Relaxed structures from a DFT study of these cases:
- SnCl4 adsorbed on amorphous HfO2 with 6.7 OH per nm²
- the reaction SnCl4 → SnCl3* + Cl* on amorphous HfO2 with 6.7 OH per nm²
- the reaction O-H* + SnCl4 → O-SnCl3* + HCl on amorphous HfO2 with 6.7 OH per nm²

They can include metastable forms and reference structures, such as a clean host or a free molecule. Learned potentials proposed many of the starting structures, and made any amorphous part.

A slab (Cl3H13Hf28O63Sn), relaxed in r2SCAN+rVV10 with the first 49 atoms held:
108
Lattice="11.0452 0 0 -0.3012 10.8186 0 0 0 32.5" pbc="T T F"
H 3.936 6.808 6
O 4.146 7.474 6.655
H 0.503 1.544 7.021
H 2.618 3.776 7.006
O 1.034 0.885 7.479
O 1.971 3.436 7.627
H 6.892 8.544 7.691
O 1.544 9.102 7.87
O 9.528 8.735 8.066
Hf 3.057 7.979 8.209
H 4.377 10.627 8.22
O 2.018 6.307 8.3
O 4.565 9.685 8.312
O 6.901 8.256 8.61
Hf -0.088 9.996 8.558
O 10.165 4.413 8.75
Hf 2.333 1.742 8.914
O 4.261 1.958 8.916
Hf 1.026 4.792 8.981
H 6.879 6.044 8.958
O 9.872 0.572 9.287
O 6.962 5.309 9.578
O 7.57 2.533 9.751
Hf 8.725 8.243 9.782
O 1.72 0.124 9.932
Hf 5.617 9.168 10.042
O 1.548 3.061 10.13
Hf 8.717 4.309 10.109
O 3.958 7.954 10.117
Hf 5.618 2.347 10.356
O 9.403 6.454 10.39
O 10.53 9.066 10.431
O 5.564 0.263 10.567
Hf 8.797 1.012 10.78
O 7.66 9.826 10.836
O 0.983 5.385 10.872
O 5.046 4.194 10.951
O 6.887 7.56 10.973
O 9.74 2.813 11.216
Hf 6.206 5.764 11.69
O 1.466 8.172 11.661
Hf 0.732 10.249 11.7
Hf -0.152 6.857 11.828
Hf 0.517 3.438 11.92
O 7.726 4.499 11.956
O 4.279 2.08 12.061
O 6.846 1.814 12.203
Hf 3.387 7.977 12.179
O 5.192 9.052 12.168
O 9.947 0.172 12.268
O 0.978 1.478 12.336
O 4.183 6.12 12.337
Hf 5.161 0.303 12.642
O 10.288 5.038 12.581
O 2.794 10.183 12.55
Hf 4.026 3.995 12.777
O 9.406 8.112 12.793
Hf 7.389 8.69 12.756
O 2.082 3.899 13.151
O 6.796 6.852 13.482
O 6.701 10.453 13.5
Hf 7.464 3.13 13.602
O 5.775 4.276 13.609
O 0.445 9.916 13.724
O 0.402 6.865 13.896
Hf 10.78 1.068 13.985
O -0.079 3.156 14.204
O 3.021 8.117 14.246
O 8.848 1.737 14.291
O 4.448 0.117 14.538
Hf 10.235 5.151 14.563
Hf 10.162 8.615 14.746
O 8.275 4.72 14.781
Hf 2.246 10.092 14.762
H 5.7 4.989 14.886
O 7.91 8.742 14.873
O 6.515 1.858 15.017
O 3.184 5.219 15.019
O 1.558 1.232 15.062
Hf 1.85 3.335 15.145
Hf 7.898 0.15 15.16
O 3.879 2.871 15.196
Hf 7.478 6.63 15.383
Hf 1.919 6.806 15.366
O 9.605 10.523 15.385
O 9.496 6.848 15.563
O 0.74 5.043 15.81
O 5.79 5.437 15.803
O 0.982 8.635 15.845
Hf 4.889 1.383 16.059
O 3.117 10.717 16.693
O 6.578 0.082 16.803
Hf 4.153 4.717 16.827
H 5.87 8.383 16.796
O 6.577 7.759 17.014
O 2.364 3.572 17.223
O 2.929 6.502 17.171
O 5.056 2.863 17.538
H 2.591 10.683 17.497
H 6.205 10.298 17.552
H 1.676 4.086 17.663
Cl 8.105 5.534 17.959
H 3.072 7.043 17.957
H 5.595 3.014 18.319
O 4.932 5.387 18.541
Sn 6.186 6.812 18.817
Cl 4.611 8.658 19.069
Cl 7.193 7.178 20.87

A slab (Cl3H13Hf28O63Sn), relaxed in r2SCAN+rVV10 with the first 49 atoms held:
108
Lattice="11.0452 0 0 -0.3012 10.8186 0 0 0 32.5" pbc="T T F"
H 3.936 6.808 6
O 4.147 7.473 6.655
H 0.503 1.544 7.021
H 2.618 3.776 7.005
O 1.034 0.885 7.479
O 1.971 3.436 7.627
H 6.892 8.544 7.691
O 1.544 9.102 7.869
O 9.528 8.735 8.066
Hf 3.057 7.979 8.209
H 4.377 10.627 8.22
O 2.018 6.307 8.3
O 4.565 9.685 8.312
O 6.901 8.257 8.61
Hf -0.088 9.996 8.559
O 10.165 4.413 8.75
Hf 2.333 1.742 8.914
O 4.261 1.958 8.916
Hf 1.026 4.792 8.981
H 6.879 6.044 8.958
O 9.872 0.572 9.287
O 6.962 5.309 9.578
O 7.571 2.533 9.751
Hf 8.725 8.243 9.782
O 1.72 0.124 9.932
Hf 5.617 9.168 10.042
O 1.548 3.061 10.13
Hf 8.717 4.309 10.109
O 3.958 7.954 10.117
Hf 5.618 2.347 10.356
O 9.403 6.454 10.389
O 10.53 9.066 10.431
O 5.564 0.263 10.567
Hf 8.797 1.012 10.78
O 7.66 9.826 10.836
O 0.983 5.385 10.872
O 5.046 4.194 10.951
O 6.887 7.56 10.973
O 9.74 2.813 11.216
Hf 6.206 5.764 11.69
O 1.466 8.172 11.661
Hf 0.733 10.249 11.7
Hf -0.152 6.857 11.828
Hf 0.517 3.438 11.92
O 7.726 4.499 11.956
O 4.279 2.079 12.061
O 6.846 1.814 12.203
Hf 3.387 7.977 12.179
O 5.192 9.052 12.168
O 9.953 0.158 12.265
O 0.975 1.472 12.335
O 4.174 6.112 12.328
Hf 5.158 0.302 12.636
O 10.3 5.035 12.593
O 2.802 10.17 12.552
Hf 4.018 4.009 12.754
O 9.414 8.096 12.783
Hf 7.383 8.687 12.753
O 2.089 3.829 13.16
O 6.764 6.872 13.488
O 6.68 10.45 13.502
Hf 7.468 3.127 13.622
O 5.751 4.245 13.633
O 0.458 9.905 13.728
O 0.407 6.865 13.901
Hf 10.781 1.059 13.985
O -0.083 3.148 14.228
O 3.034 8.104 14.244
O 8.852 1.723 14.256
O 4.407 0.218 14.522
Hf 10.22 5.15 14.576
Hf 10.163 8.603 14.737
O 8.273 4.706 14.777
O 7.958 8.764 14.827
Hf 2.257 10.091 14.759
H 5.746 4.966 14.887
O 3.189 5.158 14.97
Hf 7.917 0.127 15.146
O 1.567 1.219 15.069
O 6.56 1.859 15.101
Hf 1.835 3.308 15.161
O 3.882 2.857 15.373
Hf 7.457 6.694 15.425
Hf 1.927 6.806 15.363
O 9.634 10.521 15.39
O 9.491 6.848 15.585
O 0.752 5.05 15.806
O 5.804 5.416 15.819
O 1.01 8.607 15.854
Hf 4.952 1.301 16.129
Hf 4.158 4.614 16.701
O 3.153 10.635 16.695
O 6.249 10.704 16.717
O 6.714 7.78 16.974
H 6.143 9.784 17.026
O 3.009 6.426 17.144
O 2.33 3.619 17.258
H 2.701 10.466 17.526
O 5.116 2.852 17.571
H 1.651 4.192 17.634
H 3.278 7.091 17.801
Cl 8.036 5.21 17.999
H 5.756 3.026 18.267
O 5.011 5.361 18.635
Sn 6.399 6.902 18.671
H 4.304 5.64 19.234
Cl 4.477 8.331 19.201
Cl 7.435 7.34 20.697
